Relaxed surfaces of InSb (Cmcm)

Miller indices refer to the conventional cell with roughly a = 6.1 Å, b = 6.4 Å, c = 18.0 Å. A slab's termination, or an adsorbate's site, needn't be the most stable one. Unless it was free, the lattice is the bulk crystal's, which may come from another functional.

A (001) slab (6 In and 6 Sb atoms), relaxed in r2SCAN+rVV10 with the first 4 atoms held:
12
Lattice="4.312 0 0 -0.1261 4.3102 0 0 0 29.4737" pbc="T T F"
Sb 3.998 0.305 13.049
In 1.778 2.461 13.286
Sb 2.335 1.92 16.188
In 0.129 4.063 16.188
Sb 1.922 2.321 6.953
In 4.117 0.189 7.153
In 2.269 1.984 9.842
Sb 0.094 4.096 10.298
In 1.733 2.504 18.993
Sb 3.985 0.317 19.453
In 2.233 2.019 21.988
Sb -0.013 4.2 22.243

A (001) slab (6 In and 6 Sb atoms), relaxed in r2SCAN+rVV10 with the first 4 atoms held:
12
Lattice="4.312 0 0 -0.1261 4.3102 0 0 0 29.6362" pbc="T T F"
In 1.778 2.461 13.211
Sb 3.998 0.305 13.448
Sb 0.188 4.005 16.188
In 2.408 1.849 16.425
Sb 4.227 0.082 6.91
In 2.005 2.241 7.284
In 4.289 0.022 9.841
Sb 2.085 2.163 10.328
Sb 2.101 2.147 19.308
In -0.103 4.288 19.795
In 2.181 2.069 22.352
Sb -0.042 4.228 22.726

A (100) slab (24 In and 24 Sb atoms), relaxed in r2SCAN+rVV10:
48
Lattice="6.1866 0 0 0 18.036 0 0 0 23.3524" pbc="T T F"
Sb 0.268 1.417 7.103
Sb 2.882 4.509 7.131
Sb 0.268 7.601 7.103
Sb 5.918 10.435 7.103
Sb 3.305 13.527 7.131
Sb 5.918 16.619 7.103
In 3.36 1.543 7.292
In 3.36 7.475 7.292
In 2.827 10.561 7.292
In 2.827 16.493 7.292
In 5.962 4.509 7.361
In 0.224 13.527 7.361
In 0.364 1.613 10.049
In 2.86 4.509 10.046
In 0.364 7.405 10.049
In 5.823 10.631 10.049
In 3.327 13.527 10.046
In 5.823 16.423 10.049
Sb 3.524 1.354 10.289
Sb 5.951 4.509 10.322
Sb 3.524 7.664 10.289
Sb 2.663 10.372 10.289
Sb 0.235 13.527 10.322
Sb 2.663 16.682 10.289
Sb 2.858 4.509 13.03
Sb 3.329 13.527 13.03
Sb 0.43 1.354 13.063
Sb 0.43 7.664 13.063
Sb 5.756 10.372 13.063
Sb 5.756 16.682 13.063
In 3.457 1.613 13.303
In 5.953 4.509 13.306
In 3.457 7.405 13.303
In 2.73 10.631 13.303
In 0.234 13.527 13.306
In 2.73 16.423 13.303
In 2.869 4.509 15.991
In 3.318 13.527 15.991
In 0.267 1.543 16.061
In 0.267 7.475 16.061
In 5.92 10.561 16.061
In 5.92 16.493 16.061
Sb 3.362 1.417 16.249
Sb 5.975 4.509 16.221
Sb 3.362 7.601 16.249
Sb 2.825 10.435 16.249
Sb 0.211 13.527 16.221
Sb 2.825 16.619 16.249

A (021) slab (24 In and 24 Sb atoms), relaxed in r2SCAN+rVV10 with the first 16 atoms held:
48
Lattice="6.0083 0 0 -3.0041 18.2993 0 0 0 25.7112" pbc="T T F"
Sb 0 1.424 11.132
In 3.004 1.658 11.17
In 0 16.642 11.492
Sb 3.004 16.875 11.531
In 3.004 7.379 12.152
Sb 0 7.612 12.193
In 0 4.384 12.444
Sb 3.004 4.387 12.427
In 0 13.392 13.268
Sb 3.004 13.389 13.285
Sb 0 10.164 13.518
In 3.004 10.398 13.56
Sb 3.004 0.901 14.18
In 0 1.135 14.219
In 3.004 16.119 14.541
Sb 0 16.352 14.58
Sb 2.997 14.21 7.07
In -0.009 13.532 7.41
Sb -0.008 10.527 7.46
In 2.997 11.21 7.593
Sb 3.005 1.919 8.029
In 0.001 2.117 8.263
In 3.001 16.9 8.464
Sb -0.002 17.401 8.546
In 0 7.876 9.155
Sb 3.002 8.033 9.248
Sb 0.001 4.904 9.335
In 3.004 4.729 9.48
In 3.002 13.836 10.059
Sb -0.001 13.926 10.33
In -0.001 10.958 10.433
Sb 3.003 10.638 10.541
Sb 3.005 7.139 15.171
In 0.001 6.818 15.278
Sb 0.001 3.851 15.381
In 3.006 3.941 15.653
In 3.004 13.047 16.231
Sb -0.001 12.873 16.376
Sb 3.006 9.744 16.463
In 0 9.901 16.556
Sb 0.002 0.375 17.166
In 3.007 0.877 17.247
In -0.001 15.659 17.448
Sb 3.003 15.858 17.682
In 3.011 6.567 18.118
In 0.009 4.245 18.301
Sb 0.008 7.25 18.251
Sb 3.011 3.567 18.641
